Relaxed crystal structures

KLi3PbO4 (I4/m), relaxed in r2SCAN:
{"group": "I4/m", "cell": {"a": 11.617, "c": 6.806}, "sites": [["K", "2a", 0, 0, 0], ["K", "2b", 0, 0, 0.5], ["K", "4d", 0, 0.5, 0.25], ["Pb", "8h", 0.2651, 0.0992, 0], ["Li", "8h", 0.2804, 0.0982, 0.5], ["Li", "16i", 0.2238, -0.0812, 0.2677], ["O", "8h", 0.3029, -0.0814, 0], ["O", "8h", 0.4232, 0.1792, 0], ["O", "16i", 0.179, 0.0907, 0.2652]]}

K2Li2PbO4 (C2/m), relaxed in r2SCAN:
{"group": "C2/m", "cell": {"a": 12.158, "b": 3.38, "c": 6.301, "beta": 110.37}, "sites": [["Pb", "2a", 0, 0, 0], ["K", "4i", 0.8619, 0, 0.4424], ["Li", "4i", 0.3176, 0, 0.0115], ["O", "4i", 0.4807, 0, 0.2216], ["O", "4i", 0.1915, 0, 0.1427]]}

Cs2Li2PbO4 (P-1), relaxed in r2SCAN:
{"group": "P-1", "cell": {"a": 6.407, "b": 6.423, "c": 9.373, "alpha": 102.66, "beta": 80.79, "gamma": 108.45}, "sites": [["Cs", "2i", 0.2397, 0.8233, 0.4133], ["Cs", "2i", 0.6639, 0.5136, 0.285], ["Li", "2i", 0.5895, -0.0349, 0.0966], ["Li", "2i", 0.106, 0.6889, 0.0453], ["Pb", "2i", 0.0838, 0.1766, 0.2125], ["O", "2i", 0.2087, 0.3121, 0.4132], ["O", "2i", 0.2897, -0.0198, 0.0968], ["O", "2i", 0.0918, 0.4257, 0.1021], ["O", "2i", 0.7543, 0.9945, 0.251]]}

Cs2Li2PbO4 (C2/m), relaxed in r2SCAN:
{"group": "C2/m", "cell": {"a": 12.642, "b": 3.523, "c": 6.788, "beta": 108.47}, "sites": [["Pb", "2a", 0, 0, 0], ["Cs", "4i", 0.8571, 0, 0.4279], ["Li", "4i", 0.3208, 0, 0.0115], ["O", "4i", 0.4802, 0, 0.2024], ["O", "4i", 0.1822, 0, 0.1111]]}

Li2BaPbO4 (C2/m), relaxed in r2SCAN:
{"group": "C2/m", "cell": {"a": 11.59, "b": 3.419, "c": 7.528, "beta": 131.94}, "sites": [["Pb", "2a", 0, 0, 0], ["Ba", "2c", 0, 0, 0.5], ["Li", "4i", 0.3114, 0, -0.0061], ["O", "4i", 0.5272, 0, 0.2225], ["O", "4i", 0.2412, 0, 0.159]]}

Li2BaPbO4 (I-42m), relaxed in r2SCAN:
{"group": "I-42m", "cell": {"a": 5.605, "c": 7.399}, "sites": [["Li", "4d", 0, 0.5, 0.25], ["Ba", "2a", 0, 0, 0], ["Pb", "2b", 0, 0, 0.5], ["O", "8i", 0.2092, 0.2092, 0.3297]]}

Li4Ba2PbO6 (P21/m), relaxed in r2SCAN:
{"group": "P2_1/m", "cell": {"a": 4.507, "b": 4.512, "c": 17.661, "beta": 92.19}, "sites": [["Li", "4f", 0.2535, 0.0014, -0.0154], ["Li", "4f", 0.2425, 0.0293, 0.1136], ["O", "2e", 0.0173, 0.75, 0.0702], ["O", "2e", 0.4782, 0.25, 0.0576], ["O", "2e", 0.1632, 0.25, 0.2], ["Ba", "2e", 0.7661, 0.75, 0.2076], ["Pb", "2e", 0.2299, 0.25, 0.3184], ["O", "2e", 0.7205, 0.25, 0.3182], ["O", "2e", 0.2201, 0.75, 0.3149], ["Ba", "2e", 0.7396, 0.75, 0.4193], ["O", "2e", 0.2371, 0.25, 0.4378]]}

Rb2Li2PbO4 (C2/m), relaxed in r2SCAN:
{"group": "C2/m", "cell": {"a": 12.344, "b": 3.435, "c": 6.514, "beta": 109.26}, "sites": [["Pb", "2a", 0, 0, 0], ["Rb", "4i", 0.86, 0, 0.4388], ["Li", "4i", 0.3189, 0, 0.0119], ["O", "4i", 0.4798, 0, 0.2127], ["O", "4i", 0.1872, 0, 0.1291]]}

Na2Li2PbO4 (C2/m), relaxed in r2SCAN:
{"group": "C2/m", "cell": {"a": 12.503, "b": 3.292, "c": 7.892, "beta": 135.88}, "sites": [["Pb", "2a", 0, 0, 0], ["Na", "4i", 0.323, -0.5, 0.4316], ["Li", "4i", 0.6567, 0, -0.068], ["O", "4i", 0.5657, 0, 0.2553], ["O", "4i", 0.7801, 0, -0.1292]]}

Na2Li2PbO4 (C2/m), relaxed in r2SCAN:
{"group": "C2/m", "cell": {"a": 5.621, "b": 10.003, "c": 10.789, "beta": 99.19}, "sites": [["Pb", "2a", 0, 0, 0], ["Pb", "4i", 0.4263, 0, 0.2515], ["Na", "4g", 0, 0.3295, 0], ["Na", "8j", 0.4113, 0.3295, 0.2465], ["Li", "4i", 0.8212, 0, 0.4329], ["Li", "8j", 0.8074, 0.3331, 0.4362], ["O", "4i", 0.7067, 0, 0.1287], ["O", "8j", 0.2065, 0.1456, 0.1235], ["O", "4i", 0.1493, 0, 0.3809], ["O", "8j", 0.6169, 0.1578, 0.3773]]}

Na2Li2PbO4 (C2), relaxed in r2SCAN:
{"group": "C2", "cell": {"a": 5.743, "b": 9.789, "c": 10.831, "beta": 100.57}, "sites": [["Pb", "2a", 0, 0.012, 0], ["Pb", "4c", 0.4156, 0.3345, 0.2515], ["Na", "2a", 0, 0.3375, 0], ["Na", "2a", 0, 0.6664, 0], ["Na", "4c", 0.421, 0.003, 0.2457], ["Na", "4c", 0.4124, 0.6748, 0.2453], ["Li", "4c", 0.813, 0.0064, 0.4343], ["Li", "4c", 0.8131, 0.337, 0.4365], ["Li", "4c", 0.8077, 0.6629, 0.433], ["O", "4c", 0.2074, 0.1701, 0.1233], ["O", "4c", 0.1736, 0.8476, 0.1274], ["O", "4c", 0.7362, 0.9944, 0.1235], ["O", "4c", 0.1462, 0.336, 0.376], ["O", "4c", 0.6164, 0.1781, 0.3778], ["O", "4c", 0.6168, 0.4935, 0.3809]]}

Na2Li2PbO4 (Cmcm), relaxed in r2SCAN:
{"group": "Cmcm", "cell": {"a": 8.511, "b": 8.352, "c": 6.65}, "sites": [["Li", "8e", 0.1522, 0, 0], ["Na", "8g", 0.3437, 0.2288, 0.25], ["Pb", "4c", 0, 0.3395, 0.25], ["O", "8f", 0, 0.183, 0.0069], ["O", "8g", 0.289, -0.0337, 0.25]]}
